Relaxed structures from a DFT study of the aqueous oxidation of the Si-Si bond of SiH(SiH3)2-SiH3 (a cluster model of silicon) by peracetic acid with HF; 3 further explicit waters, its parts already together, one-step oxidation

They can include metastable forms and fragments. Learned potentials proposed many of the starting structures.

The reactants' complex (2 C, 1 F, 21 H, 6 O and 4 Si atoms, singlet), relaxed in B3LYP-D4 in a continuum of water:
34
pbc="F F F"
Si -0.747 -0.947 -3.554
Si 0.185 -1.526 -1.481
Si 1.771 -3.231 -1.762
Si -1.493 -2.256 -0.013
O 1.004 2.456 1.289
O 1.851 1.309 1.356
C 1.235 0.2 1.826
C 2.218 -0.92 1.97
O 0.055 0.147 2.106
F -2.407 1.883 -0.78
O -2.22 1.601 1.579
O -1.134 3.85 2.639
O 0.176 2.582 -1.178
H -1.762 0.128 -3.402
H 0.307 -0.47 -4.488
H -1.407 -2.135 -4.158
H 0.871 -0.329 -0.921
H 2.863 -2.797 -2.673
H 2.371 -3.612 -0.456
H 1.121 -4.433 -2.348
H -2.254 -3.352 -0.671
H -0.91 -2.789 1.246
H -2.442 -1.163 0.318
H 0.71 2.469 0.314
H 3.122 -0.752 1.372
H 1.729 -1.859 1.681
H 2.498 -0.987 3.034
H -2.34 1.761 0.265
H -1.413 1.057 1.734
H -1.984 2.474 1.989
H -0.249 3.473 2.471
H -1.192 3.934 3.604
H -0.763 2.288 -1.153
H 0.63 1.948 -1.755

The products' complex (2 C, 1 F, 21 H, 6 O and 4 Si atoms, singlet), relaxed in B3LYP-D4 in a continuum of water:
34
pbc="F F F"
Si 2.033 1.841 -1.18
Si 2.363 0.269 0.535
Si 3.954 -1.349 -0.086
Si 0.258 -1.147 2.277
O 0.921 -0.52 0.883
O -1.671 1.922 -0.749
C -1.682 1.763 0.471
C -1.084 2.746 1.434
O -2.211 0.705 1.053
F -1.864 -3.213 -0.774
O -0.083 -1.769 -1.424
O -1.43 0.099 -2.771
O -3.484 -1.038 -0.43
H 1.324 1.216 -2.324
H 1.272 3.026 -0.714
H 3.378 2.285 -1.636
H 2.816 0.959 1.776
H 3.544 -2.008 -1.354
H 5.278 -0.704 -0.288
H 4.08 -2.39 0.969
H -0.93 -1.933 1.894
H -0.097 -0.049 3.203
H 1.262 -2.025 2.927
H -2.295 -0.283 -2.986
H -0.176 2.303 1.874
H -0.818 3.676 0.918
H -1.784 2.945 2.258
H -1.054 -2.602 -1.05
H 0.25 -1.311 -0.622
H -2.645 0.057 0.404
H -0.543 -1.062 -1.963
H -1.612 0.743 -2.046
H -4.292 -1.277 0.051
H -2.982 -1.877 -0.529
